Relaxed structures from a DFT study of B on Te's site in free-standing monolayer 2H-MoTe2

They can include metastable forms and reference structures, such as a clean host or a free molecule. Learned potentials proposed many of the starting structures, and made any amorphous part.

A slab (BMo36Te71, charge -1), relaxed in r2SCAN+rVV10:
108
Lattice="21.2375 0 0 -10.6187 18.3922 0 0 0 20" pbc="T T F"
Te 0 2.044 8.097
Te 3.581 2.035 8.193
Te 17.655 2.035 8.194
Te -1.784 5.149 8.195
Te 1.783 5.15 8.194
Te -8.82 17.338 8.191
Te 8.819 17.339 8.192
Te 7.096 2.041 8.284
Te 10.618 2.044 8.317
Te 14.14 2.041 8.286
Te 5.31 5.111 8.29
Te 8.851 5.11 8.314
Te 12.386 5.109 8.315
Te 15.926 5.11 8.29
Te -3.546 8.19 8.286
Te -0.001 8.199 8.271
Te 3.545 8.191 8.285
Te 7.08 8.177 8.314
Te 10.618 8.175 8.329
Te 14.157 8.176 8.315
Te -5.309 11.24 8.316
Te -1.771 11.248 8.299
Te 1.77 11.249 8.299
Te 5.308 11.24 8.316
Te 8.847 11.238 8.313
Te 12.389 11.237 8.313
Te -7.068 14.291 8.283
Te -3.532 14.3 8.298
Te 0 14.305 8.309
Te 3.531 14.3 8.298
Te 7.067 14.292 8.284
Te 10.619 14.303 8.287
Te -5.288 17.358 8.269
Te -1.762 17.367 8.298
Te 1.761 17.367 8.299
Te 5.287 17.359 8.27
Mo 0.001 0.011 9.917
Mo -1.759 3.058 9.921
Mo 1.759 3.06 9.919
Mo 3.528 0.006 10.013
Mo 17.708 0.006 10.014
Mo 0 6.118 10.015
Mo -8.834 15.352 10.049
Mo 8.834 15.352 10.049
Mo 7.083 0.002 10.08
Mo 14.155 0.002 10.081
Mo 5.294 3.04 10.051
Mo 15.942 3.041 10.052
Mo 8.839 3.063 10.103
Mo 12.397 3.063 10.104
Mo -3.512 6.13 10.052
Mo 3.509 6.131 10.052
Mo 7.075 6.129 10.099
Mo 10.618 6.124 10.115
Mo 14.162 6.129 10.1
Mo -5.303 9.19 10.103
Mo -1.773 9.198 10.081
Mo 1.772 9.199 10.081
Mo 5.302 9.19 10.103
Mo 8.842 9.201 10.114
Mo 12.394 9.2 10.114
Mo -7.082 12.271 10.102
Mo -3.534 12.265 10.101
Mo 0 12.258 10.098
Mo 3.533 12.266 10.101
Mo 7.081 12.271 10.102
Mo 10.618 12.266 10.097
Mo -5.309 15.323 10.079
Mo -1.773 15.329 10.098
Mo 1.772 15.328 10.098
Mo 5.308 15.324 10.079
Mo -0.001 18.385 10.101
B 0.001 2.041 10.632
Te 3.43 2.043 11.799
Te 17.806 2.043 11.8
Te -1.716 5.014 11.8
Te 1.714 5.014 11.8
Te 0 8.132 11.846
Te 10.619 14.353 11.848
Te -5.346 17.391 11.843
Te 5.345 17.391 11.845
Te -8.904 17.464 11.798
Te 8.904 17.464 11.797
Te 7.042 2.04 11.877
Te 10.618 2.041 11.892
Te 14.194 2.04 11.878
Te 5.268 5.086 11.85
Te 8.835 5.103 11.901
Te 12.401 5.103 11.901
Te 15.968 5.085 11.852
Te -3.519 8.145 11.878
Te 3.518 8.145 11.878
Te 7.066 8.167 11.9
Te 10.618 8.175 11.903
Te 14.17 8.167 11.901
Te -5.308 11.242 11.892
Te -1.768 11.228 11.89
Te 1.767 11.229 11.89
Te 5.307 11.242 11.892
Te 8.85 11.255 11.899
Te 12.387 11.255 11.899
Te -7.095 14.339 11.876
Te -3.549 14.313 11.889
Te -0.001 14.305 11.889
Te 3.548 14.314 11.889
Te 7.095 14.339 11.876
Te -1.782 17.374 11.889
Te 1.781 17.374 11.889

A slab (BMo36Te71, charge -1), relaxed in HSE06:
108
Lattice="21.0747 0 0 -10.5374 18.2512 0 0 0 20" pbc="T T F"
Te 0 2.027 8.111
Te 3.554 2.019 8.2
Te 17.521 2.019 8.2
Te -1.769 5.11 8.201
Te 1.769 5.11 8.201
Te -8.752 17.206 8.199
Te 8.752 17.206 8.199
Te 7.04 2.025 8.289
Te 10.537 2.028 8.319
Te 14.034 2.025 8.289
Te 5.27 5.07 8.295
Te 8.783 5.07 8.315
Te 12.291 5.07 8.315
Te 15.805 5.07 8.295
Te -3.518 8.127 8.289
Te 0 8.134 8.277
Te 3.518 8.126 8.289
Te 7.026 8.113 8.315
Te 10.537 8.112 8.329
Te 14.049 8.113 8.315
Te -5.269 11.153 8.319
Te -1.757 11.162 8.302
Te 1.757 11.162 8.302
Te 5.269 11.153 8.319
Te 8.78 11.152 8.314
Te 12.295 11.152 8.315
Te -7.014 14.183 8.289
Te -3.505 14.191 8.302
Te 0 14.195 8.312
Te 3.505 14.19 8.301
Te 7.014 14.183 8.289
Te 10.538 14.194 8.295
Te -5.248 17.226 8.277
Te -1.749 17.234 8.302
Te 1.749 17.234 8.302
Te 5.249 17.226 8.277
Mo 0.001 0.009 9.923
Mo -1.749 3.036 9.922
Mo 1.748 3.036 9.923
Mo 3.501 0.007 10.015
Mo 17.574 0.008 10.014
Mo 15.821 3.018 10.05
Mo -3.485 6.083 10.05
Mo 0.001 6.07 10.015
Mo -8.767 15.234 10.05
Mo 8.767 15.235 10.049
Mo 7.029 0.002 10.078
Mo 14.045 0.002 10.077
Mo 5.254 3.017 10.05
Mo 8.772 3.04 10.098
Mo 12.303 3.04 10.098
Mo 3.485 6.083 10.05
Mo 7.023 6.083 10.094
Mo 10.537 6.076 10.107
Mo 14.052 6.082 10.093
Mo -5.263 9.118 10.098
Mo -1.76 9.128 10.077
Mo 1.76 9.128 10.077
Mo 5.263 9.118 10.098
Mo 8.775 9.13 10.107
Mo 12.3 9.129 10.107
Mo -7.029 12.176 10.098
Mo -3.506 12.171 10.097
Mo 0 12.164 10.094
Mo 3.506 12.171 10.096
Mo 7.029 12.176 10.098
Mo 10.537 12.17 10.093
Mo -5.267 15.204 10.078
Mo -1.759 15.211 10.094
Mo 1.759 15.211 10.094
Mo 5.267 15.204 10.077
Mo 0 18.244 10.097
B 0 2.025 10.649
Te 3.407 2.028 11.795
Te 17.668 2.028 11.795
Te -1.704 4.978 11.794
Te 1.705 4.979 11.795
Te 5.231 5.047 11.841
Te 15.844 5.047 11.84
Te 0 8.071 11.836
Te 10.537 14.24 11.84
Te -8.834 17.328 11.794
Te -5.304 17.257 11.835
Te 5.304 17.257 11.834
Te 8.834 17.328 11.793
Te 6.99 2.025 11.867
Te 10.537 2.026 11.879
Te 14.085 2.025 11.867
Te 8.77 5.064 11.888
Te 12.305 5.064 11.888
Te -3.493 8.082 11.867
Te 3.493 8.083 11.867
Te 7.015 8.104 11.888
Te 10.537 8.112 11.889
Te 14.06 8.104 11.888
Te -1.754 11.142 11.878
Te 1.754 11.143 11.878
Te -5.267 11.155 11.879
Te 5.267 11.155 11.879
Te 8.782 11.167 11.888
Te 12.292 11.167 11.888
Te -7.04 14.227 11.867
Te -3.52 14.203 11.879
Te 0 14.195 11.877
Te 3.521 14.203 11.878
Te 7.04 14.227 11.866
Te -1.767 17.241 11.879
Te 1.767 17.241 11.878

A slab (BMo36Te71, charge -2, net moment 1 μB), relaxed in r2SCAN+rVV10:
108
Lattice="21.2375 0 0 -10.6187 18.3922 0 0 0 20" pbc="T T F"
Te -0.001 2.043 8.1
Te 3.579 2.032 8.198
Te 17.658 2.034 8.196
Te -1.782 5.148 8.196
Te 1.783 5.147 8.197
Te -8.82 17.34 8.199
Te 8.821 17.339 8.196
Te 7.095 2.04 8.288
Te 10.619 2.043 8.318
Te 14.143 2.039 8.288
Te 5.309 5.108 8.294
Te 8.851 5.108 8.317
Te 12.389 5.107 8.317
Te 15.93 5.107 8.292
Te -3.544 8.188 8.288
Te 0.001 8.197 8.272
Te 3.546 8.189 8.287
Te 7.08 8.175 8.316
Te 10.619 8.173 8.33
Te 14.159 8.173 8.317
Te -5.31 11.238 8.318
Te -1.77 11.246 8.301
Te 1.772 11.247 8.302
Te 5.311 11.238 8.319
Te 8.848 11.236 8.315
Te 12.389 11.236 8.318
Te -7.069 14.291 8.288
Te -3.532 14.298 8.303
Te 0.001 14.304 8.31
Te 3.534 14.299 8.301
Te 7.069 14.291 8.287
Te 10.618 14.304 8.294
Te -5.288 17.357 8.273
Te -1.761 17.366 8.302
Te 1.763 17.366 8.302
Te 5.29 17.357 8.272
Mo -0.002 0.013 9.922
Mo -1.759 3.059 9.921
Mo 1.757 3.058 9.922
Mo 3.531 0.005 10.016
Mo 17.711 0.006 10.015
Mo 0 6.116 10.015
Mo 7.081 0 10.081
Mo 14.158 0 10.08
Mo 5.292 3.037 10.053
Mo 15.946 3.038 10.052
Mo 8.84 3.061 10.103
Mo 12.399 3.06 10.103
Mo -3.508 6.128 10.052
Mo 3.507 6.13 10.052
Mo 7.074 6.128 10.098
Mo 10.621 6.123 10.113
Mo 14.167 6.125 10.098
Mo -5.301 9.188 10.103
Mo -1.77 9.196 10.08
Mo 1.773 9.196 10.08
Mo 5.302 9.186 10.103
Mo 8.843 9.198 10.113
Mo 12.396 9.196 10.113
Mo -7.081 12.27 10.102
Mo -3.534 12.261 10.101
Mo 0.001 12.258 10.097
Mo 3.536 12.263 10.1
Mo 7.083 12.27 10.103
Mo 10.616 12.265 10.098
Mo -5.31 15.323 10.08
Mo -1.771 15.327 10.098
Mo 1.773 15.327 10.097
Mo 5.31 15.323 10.08
Mo -8.834 15.353 10.052
Mo 8.832 15.355 10.052
Mo 0.001 18.386 10.101
B -0.002 2.043 10.636
Te 3.43 2.041 11.799
Te 17.809 2.042 11.799
Te -1.714 5.014 11.8
Te 1.715 5.013 11.799
Te 5.267 5.084 11.847
Te 15.972 5.083 11.849
Te 0.001 8.131 11.843
Te 10.618 14.352 11.847
Te -5.344 17.389 11.844
Te 5.346 17.39 11.843
Te -8.903 17.464 11.798
Te 8.904 17.465 11.8
Te 7.043 2.039 11.875
Te 10.619 2.041 11.889
Te 14.196 2.039 11.875
Te 8.836 5.102 11.896
Te 12.404 5.101 11.897
Te -3.517 8.143 11.874
Te 3.518 8.143 11.876
Te 7.068 8.165 11.897
Te 10.619 8.173 11.9
Te 14.172 8.164 11.897
Te -5.307 11.239 11.889
Te -1.766 11.226 11.886
Te 1.768 11.227 11.886
Te 5.308 11.239 11.888
Te 8.85 11.252 11.898
Te 12.387 11.252 11.895
Te -7.095 14.336 11.875
Te -3.548 14.311 11.885
Te 0.001 14.304 11.886
Te 3.549 14.312 11.886
Te 7.095 14.337 11.875
Te -1.78 17.373 11.885
Te 1.782 17.373 11.885

A slab (BMo36Te71, charge -2, net moment 1 μB), relaxed in r2SCAN+rVV10:
108
Lattice="21.2375 0 0 -10.6187 18.3922 0 0 0 20" pbc="T T F"
Te 0.002 2.046 8.094
Te 3.583 2.035 8.197
Te 17.658 2.036 8.196
Te -1.782 5.152 8.196
Te 1.784 5.152 8.195
Te -8.818 17.341 8.199
Te 8.822 17.34 8.196
Te 7.098 2.042 8.29
Te 10.62 2.045 8.32
Te 14.144 2.042 8.292
Te 5.311 5.112 8.293
Te 8.853 5.111 8.321
Te 12.39 5.11 8.322
Te 15.929 5.111 8.293
Te -3.544 8.192 8.293
Te 0.001 8.202 8.272
Te 3.547 8.193 8.29
Te 7.082 8.178 8.319
Te 10.621 8.175 8.333
Te 14.161 8.177 8.323
Te -5.308 11.241 8.323
Te 5.312 11.241 8.321
Te 8.85 11.239 8.321
Te 12.391 11.239 8.324
Te -1.768 11.25 8.307
Te 1.772 11.251 8.306
Te -7.067 14.292 8.292
Te -3.53 14.301 8.308
Te 0.002 14.307 8.313
Te 3.535 14.301 8.306
Te 7.07 14.293 8.291
Te 10.62 14.305 8.295
Te -5.285 17.358 8.273
Te -1.759 17.368 8.307
Te 1.765 17.368 8.306
Te 5.29 17.359 8.273
Mo 0 0.017 9.919
Mo -1.757 3.061 9.918
Mo 1.758 3.061 9.917
Mo 3.534 0.007 10.015
Mo 17.711 0.007 10.015
Mo 0.002 6.122 10.014
Mo 7.081 0.001 10.083
Mo 14.161 0.001 10.083
Mo 5.293 3.043 10.052
Mo 15.949 3.043 10.054
Mo 8.843 3.063 10.105
Mo 12.398 3.061 10.106
Mo -3.509 6.129 10.054
Mo 3.51 6.131 10.051
Mo 7.073 6.13 10.1
Mo 10.622 6.127 10.117
Mo 14.17 6.126 10.102
Mo -5.299 9.193 10.108
Mo -1.767 9.198 10.084
Mo 1.77 9.198 10.082
Mo 5.304 9.192 10.105
Mo 8.846 9.199 10.117
Mo 12.395 9.198 10.119
Mo -7.077 12.272 10.108
Mo -3.533 12.264 10.107
Mo 0.002 12.263 10.102
Mo 3.538 12.265 10.104
Mo 7.082 12.272 10.106
Mo 10.618 12.27 10.102
Mo -5.308 15.328 10.084
Mo -1.768 15.329 10.103
Mo 1.773 15.329 10.102
Mo 5.312 15.328 10.083
Mo -8.834 15.355 10.055
Mo 8.837 15.357 10.054
Mo 0.003 18.389 10.105
B 0.001 2.047 10.631
Te 3.43 2.045 11.796
Te 17.813 2.045 11.798
Te -1.712 5.015 11.797
Te 1.715 5.015 11.797
Te 5.267 5.087 11.849
Te 0.002 8.133 11.847
Te -5.344 17.393 11.847
Te 5.35 17.394 11.847
Te -8.902 17.468 11.797
Te 8.907 17.469 11.799
Te 7.043 2.042 11.875
Te 10.62 2.043 11.894
Te 14.199 2.041 11.876
Te 8.837 5.104 11.898
Te 12.405 5.103 11.9
Te 15.974 5.085 11.853
Te -3.515 8.145 11.877
Te 3.519 8.145 11.875
Te 7.068 8.167 11.899
Te 10.62 8.175 11.906
Te 14.174 8.166 11.901
Te -5.305 11.243 11.896
Te -1.764 11.229 11.89
Te 1.77 11.229 11.889
Te 5.309 11.241 11.893
Te 8.851 11.255 11.9
Te 12.389 11.255 11.9
Te -7.093 14.34 11.878
Te -3.546 14.315 11.89
Te 0.002 14.307 11.893
Te 3.551 14.314 11.889
Te 7.097 14.341 11.877
Te 10.619 14.355 11.851
Te -1.779 17.376 11.889
Te 1.784 17.376 11.889

A slab (BMo36Te71, net moment 1 μB), relaxed in HSE06:
108
Lattice="21.0747 0 0 -10.5374 18.2512 0 0 0 20" pbc="T T F"
Te 0 2.034 8.119
Te 3.53 2.036 8.222
Te 17.545 2.035 8.222
Te -1.769 5.12 8.175
Te 1.77 5.122 8.174
Te -8.749 17.194 8.175
Te 8.747 17.193 8.174
Te 7.034 2.032 8.284
Te 10.537 2.032 8.308
Te 14.04 2.032 8.283
Te 5.269 5.075 8.283
Te 8.783 5.069 8.306
Te 12.293 5.069 8.307
Te 15.806 5.074 8.284
Te -3.521 8.125 8.279
Te 0 8.137 8.268
Te 3.522 8.126 8.279
Te 7.029 8.11 8.3
Te 10.538 8.106 8.311
Te 14.047 8.11 8.301
Te 8.78 11.143 8.297
Te 12.295 11.143 8.297
Te -5.269 11.152 8.3
Te -1.758 11.166 8.286
Te 1.758 11.166 8.286
Te 5.269 11.152 8.3
Te -7.017 14.179 8.277
Te -3.508 14.195 8.288
Te 0 14.201 8.297
Te 3.507 14.195 8.287
Te 7.016 14.178 8.277
Te 10.537 14.178 8.267
Te -5.254 17.232 8.267
Te -1.753 17.242 8.295
Te 1.752 17.242 8.295
Te 5.253 17.231 8.266
Mo -1.713 3.095 9.934
Mo 1.714 3.097 9.933
Mo 10.535 18.221 9.913
Mo -3.482 6.077 10.045
Mo 0.001 6.057 10.003
Mo 3.483 6.078 10.044
Mo -8.786 15.226 10.034
Mo 8.786 15.225 10.034
Mo -7.056 18.244 10.011
Mo 7.055 18.242 10.01
Mo 7.017 0.009 10.071
Mo 10.537 0.001 10.088
Mo 14.057 0.009 10.071
Mo 5.252 3.033 10.05
Mo 8.772 3.041 10.091
Mo 12.303 3.041 10.091
Mo 15.822 3.032 10.05
Mo 7.018 6.082 10.085
Mo 10.538 6.078 10.097
Mo 14.057 6.082 10.085
Mo -1.763 9.131 10.064
Mo 1.763 9.132 10.063
Mo 5.268 9.119 10.084
Mo 8.779 9.123 10.093
Mo 12.296 9.123 10.093
Mo 15.807 9.119 10.084
Mo -3.51 12.173 10.081
Mo 0 12.168 10.079
Mo 3.51 12.173 10.081
Mo 7.029 12.168 10.081
Mo 10.537 12.165 10.075
Mo 14.045 12.169 10.081
Mo -5.273 15.211 10.064
Mo -1.762 15.214 10.082
Mo 1.761 15.214 10.082
Mo 5.271 15.21 10.064
B 0.006 1.937 10.6
Te 3.398 2.036 11.773
Te 17.677 2.034 11.772
Te -1.7 5.01 11.813
Te 1.702 5.011 11.814
Te 5.232 5.058 11.843
Te 15.843 5.057 11.843
Te 0 8.077 11.818
Te -7.045 14.22 11.847
Te 7.044 14.22 11.847
Te 10.537 14.221 11.833
Te -8.837 17.303 11.798
Te -5.308 17.255 11.831
Te 5.307 17.254 11.831
Te 8.835 17.302 11.799
Te 6.99 2.03 11.864
Te 10.537 2.028 11.875
Te 14.085 2.03 11.864
Te 8.77 5.067 11.879
Te 12.305 5.066 11.879
Te -3.497 8.091 11.853
Te 3.497 8.091 11.853
Te 7.017 8.106 11.877
Te 10.538 8.11 11.881
Te 14.058 8.106 11.878
Te -1.755 11.148 11.864
Te 1.755 11.148 11.864
Te -5.268 11.155 11.867
Te 5.268 11.155 11.866
Te 8.783 11.16 11.873
Te 12.292 11.16 11.873
Te -3.524 14.204 11.865
Te 0 14.198 11.865
Te 3.523 14.204 11.865
Te -1.77 17.244 11.867
Te 1.769 17.244 11.867

A slab (BMo36Te71, charge +1), relaxed in rev-vdW-DF2:
108
Lattice="21.2289 0 0 -10.6145 18.3848 0 0 0 20" pbc="T T F"
Te 0.001 2.046 8.095
Te -1.785 5.149 8.136
Te 1.785 5.149 8.136
Te -8.803 17.31 8.126
Te 8.803 17.311 8.126
Te 3.519 2.082 8.238
Te 17.71 2.082 8.237
Te -7.067 14.276 8.241
Te 7.067 14.276 8.242
Te 10.614 14.272 8.227
Te -5.3 17.37 8.244
Te 5.3 17.371 8.244
Te 7.076 2.056 8.266
Te 10.614 2.052 8.286
Te 14.153 2.056 8.266
Te 5.305 5.112 8.26
Te 8.845 5.105 8.285
Te 12.383 5.105 8.285
Te 15.924 5.112 8.26
Te -3.553 8.175 8.252
Te 0 8.181 8.251
Te 3.553 8.175 8.252
Te 7.084 8.163 8.273
Te 10.614 8.159 8.276
Te 14.145 8.163 8.272
Te -5.307 11.229 8.264
Te -1.772 11.244 8.251
Te 1.772 11.244 8.252
Te 5.307 11.229 8.264
Te 8.844 11.216 8.26
Te 12.385 11.216 8.26
Te -3.536 14.303 8.256
Te 0 14.309 8.265
Te 3.536 14.302 8.255
Te -1.77 17.376 8.272
Te 1.77 17.376 8.272
Mo 10.615 18.302 9.89
Mo -1.663 3.181 9.969
Mo 1.662 3.182 9.969
Mo 0 6.049 9.998
Mo -8.853 15.333 10.02
Mo 8.853 15.334 10.02
Mo -7.132 18.382 10.009
Mo 7.132 18.382 10.008
Mo 7.061 0.017 10.073
Mo 10.614 0.006 10.088
Mo 14.168 0.018 10.073
Mo 5.287 3.072 10.064
Mo 8.835 3.065 10.096
Mo 12.395 3.065 10.096
Mo 15.942 3.071 10.064
Mo -3.5 6.109 10.052
Mo 3.501 6.109 10.052
Mo 7.064 6.124 10.087
Mo 10.614 6.127 10.097
Mo 14.165 6.125 10.087
Mo -1.783 9.192 10.055
Mo 1.782 9.192 10.056
Mo 5.311 9.184 10.076
Mo 8.849 9.187 10.086
Mo 12.38 9.186 10.085
Mo 15.918 9.184 10.076
Mo 10.614 12.249 10.061
Mo -3.538 12.26 10.069
Mo 0 12.254 10.067
Mo 3.539 12.26 10.069
Mo 7.082 12.251 10.069
Mo 14.147 12.251 10.069
Mo -5.318 15.324 10.055
Mo -1.776 15.326 10.075
Mo 1.776 15.326 10.075
Mo 5.318 15.324 10.055
B 0 1.876 10.567
Te 3.399 2.064 11.786
Te 17.83 2.064 11.786
Te 0 8.126 11.822
Te 10.614 14.315 11.843
Te -8.907 17.413 11.819
Te -5.358 17.384 11.849
Te 5.358 17.384 11.848
Te 8.907 17.414 11.819
Te 7.039 2.048 11.895
Te 10.615 2.044 11.903
Te 14.19 2.048 11.895
Te -1.709 5.074 11.879
Te 1.709 5.075 11.879
Te 5.273 5.104 11.883
Te 8.835 5.106 11.905
Te 12.394 5.106 11.905
Te 15.956 5.104 11.882
Te -3.527 8.157 11.871
Te 3.527 8.157 11.872
Te 7.073 8.169 11.897
Te 10.614 8.171 11.905
Te 14.156 8.169 11.897
Te -5.308 11.237 11.88
Te -1.769 11.23 11.876
Te 1.769 11.231 11.876
Te 5.308 11.237 11.881
Te 8.848 11.24 11.886
Te 12.381 11.24 11.886
Te -7.1 14.318 11.859
Te -3.554 14.308 11.878
Te 0 14.3 11.879
Te 3.554 14.308 11.878
Te 7.1 14.319 11.859
Te -1.785 17.37 11.887
Te 1.785 17.37 11.886

A slab (BMo36Te71, net moment 1 μB), relaxed in rev-vdW-DF2:
108
Lattice="21.2289 0 0 -10.6145 18.3848 0 0 0 20" pbc="T T F"
Te 0 2.047 8.088
Te 3.554 2.051 8.202
Te 17.674 2.054 8.199
Te -1.786 5.157 8.151
Te 1.783 5.15 8.16
Te 10.615 14.281 8.249
Te -8.811 17.319 8.153
Te 8.818 17.323 8.159
Te -5.292 17.359 8.248
Te 5.295 17.36 8.248
Te 7.086 2.046 8.265
Te 10.614 2.047 8.291
Te 14.142 2.047 8.265
Te 5.304 5.107 8.268
Te 8.845 5.105 8.291
Te 12.38 5.106 8.29
Te 15.92 5.111 8.263
Te -3.549 8.186 8.259
Te 0 8.192 8.251
Te 3.548 8.184 8.26
Te 7.079 8.167 8.286
Te 10.613 8.164 8.294
Te 14.148 8.169 8.285
Te -5.308 11.233 8.282
Te -1.77 11.246 8.267
Te 1.772 11.246 8.269
Te 5.308 11.232 8.283
Te 8.844 11.224 8.281
Te 12.384 11.224 8.281
Te -7.067 14.281 8.258
Te -3.532 14.298 8.269
Te 0.001 14.305 8.279
Te 3.535 14.299 8.27
Te 7.069 14.281 8.259
Te -1.764 17.367 8.277
Te 1.767 17.367 8.277
Mo -1.728 3.117 9.935
Mo 1.725 3.105 9.938
Mo 10.623 18.359 9.914
Mo 17.724 0.001 10.012
Mo -3.509 6.122 10.047
Mo -0.006 6.091 10.003
Mo -8.848 15.338 10.037
Mo 8.849 15.338 10.038
Mo -7.111 18.379 10.011
Mo 7.071 0.009 10.075
Mo 10.616 0 10.093
Mo 14.161 0.009 10.075
Mo 5.29 3.047 10.056
Mo 8.836 3.062 10.098
Mo 12.392 3.063 10.097
Mo 15.939 3.054 10.053
Mo 3.504 6.123 10.05
Mo 7.067 6.123 10.092
Mo 10.613 6.123 10.105
Mo 14.159 6.125 10.09
Mo -1.776 9.196 10.067
Mo 1.777 9.195 10.068
Mo 5.304 9.185 10.09
Mo 8.843 9.189 10.101
Mo 12.384 9.19 10.1
Mo 15.923 9.186 10.089
Mo -3.535 12.26 10.085
Mo 0.001 12.256 10.083
Mo 3.537 12.261 10.086
Mo 7.08 12.258 10.088
Mo 10.614 12.255 10.082
Mo 14.149 12.257 10.087
Mo -5.31 15.321 10.068
Mo -1.773 15.324 10.086
Mo 1.775 15.325 10.086
Mo 5.314 15.323 10.069
B -0.019 1.962 10.615
Te 3.418 2.046 11.8
Te 17.81 2.053 11.801
Te -1.717 5.043 11.839
Te 1.71 5.039 11.834
Te -0.001 8.129 11.841
Te -8.9 17.432 11.823
Te 8.906 17.437 11.818
Te 7.041 2.042 11.893
Te 10.615 2.042 11.904
Te 14.19 2.045 11.891
Te 5.266 5.09 11.87
Te 8.833 5.102 11.909
Te 12.394 5.103 11.908
Te 15.959 5.094 11.87
Te -3.522 8.149 11.88
Te 3.521 8.149 11.883
Te 7.067 8.164 11.906
Te 10.614 8.169 11.912
Te 14.161 8.165 11.905
Te -5.306 11.237 11.894
Te -1.767 11.228 11.89
Te 1.768 11.228 11.89
Te 5.306 11.236 11.896
Te 8.847 11.243 11.902
Te 12.382 11.243 11.901
Te -7.095 14.325 11.875
Te -3.549 14.307 11.891
Te 0.001 14.301 11.892
Te 3.552 14.308 11.891
Te 7.098 14.326 11.876
Te 10.616 14.327 11.86
Te -5.349 17.383 11.854
Te -1.781 17.368 11.894
Te 1.784 17.369 11.894
Te 5.351 17.385 11.855

A slab (BMo36Te71, charge -1), relaxed in rev-vdW-DF2:
108
Lattice="21.2289 0 0 -10.6145 18.3848 0 0 0 20" pbc="T T F"
Te 0 2.042 8.084
Te 3.576 2.035 8.185
Te 17.653 2.034 8.187
Te -1.781 5.142 8.187
Te 1.781 5.143 8.186
Te -8.818 17.334 8.183
Te 8.819 17.335 8.184
Te 7.092 2.04 8.27
Te 10.614 2.043 8.3
Te 14.138 2.04 8.271
Te 5.307 5.107 8.277
Te 8.847 5.107 8.297
Te 12.382 5.106 8.298
Te 15.922 5.107 8.277
Te -3.543 8.184 8.271
Te 0 8.192 8.257
Te 3.543 8.185 8.27
Te 7.076 8.172 8.297
Te 10.614 8.171 8.311
Te 14.153 8.172 8.298
Te -5.307 11.234 8.299
Te -1.77 11.242 8.282
Te 1.77 11.242 8.282
Te 5.307 11.235 8.299
Te 8.844 11.234 8.296
Te 12.385 11.233 8.296
Te -7.066 14.287 8.268
Te -3.531 14.294 8.281
Te 0 14.299 8.29
Te 3.531 14.295 8.281
Te 7.066 14.287 8.269
Te 10.615 14.299 8.274
Te -5.287 17.352 8.256
Te -1.761 17.36 8.281
Te 1.762 17.36 8.282
Te 5.288 17.352 8.256
Mo 0.001 0.016 9.928
Mo -1.754 3.054 9.932
Mo 1.755 3.056 9.93
Mo 3.527 0.006 10.018
Mo 17.701 0.005 10.019
Mo 0 6.115 10.02
Mo 7.08 0.001 10.08
Mo 14.15 0.001 10.081
Mo 5.292 3.038 10.055
Mo 15.937 3.039 10.056
Mo 8.836 3.061 10.102
Mo 12.393 3.061 10.103
Mo -3.509 6.127 10.056
Mo 3.507 6.128 10.055
Mo 7.072 6.126 10.098
Mo 10.614 6.121 10.112
Mo 14.157 6.126 10.099
Mo -5.3 9.186 10.102
Mo -1.772 9.194 10.081
Mo 1.772 9.194 10.081
Mo 5.3 9.186 10.102
Mo 8.839 9.197 10.111
Mo 12.39 9.196 10.112
Mo -7.078 12.266 10.101
Mo -3.532 12.26 10.099
Mo 0 12.253 10.096
Mo 3.532 12.26 10.099
Mo 7.079 12.266 10.101
Mo 10.614 12.261 10.096
Mo -8.83 15.346 10.052
Mo -5.306 15.316 10.079
Mo -1.771 15.322 10.095
Mo 1.771 15.321 10.095
Mo 5.306 15.317 10.079
Mo 8.831 15.346 10.053
Mo 0 18.378 10.099
B 0.001 2.04 10.675
Te 3.43 2.041 11.82
Te 17.799 2.041 11.822
Te -1.714 5.012 11.822
Te 1.714 5.012 11.822
Te -8.899 17.457 11.82
Te 8.9 17.457 11.819
Te 7.041 2.038 11.893
Te 10.614 2.039 11.906
Te 14.188 2.038 11.894
Te 5.267 5.084 11.867
Te 8.833 5.101 11.915
Te 12.396 5.1 11.915
Te 15.961 5.084 11.869
Te -3.517 8.142 11.894
Te 0 8.131 11.863
Te 3.517 8.142 11.894
Te 7.065 8.164 11.914
Te 10.614 8.172 11.916
Te 14.164 8.164 11.915
Te -5.305 11.237 11.905
Te -1.766 11.224 11.903
Te 1.767 11.225 11.903
Te 5.305 11.237 11.905
Te 8.846 11.25 11.913
Te 12.383 11.25 11.913
Te -7.091 14.332 11.892
Te -3.546 14.307 11.902
Te 0 14.299 11.901
Te 3.546 14.307 11.902
Te 7.091 14.332 11.892
Te 10.615 14.345 11.865
Te -5.341 17.383 11.86
Te -1.78 17.366 11.902
Te 1.78 17.366 11.902
Te 5.342 17.382 11.862
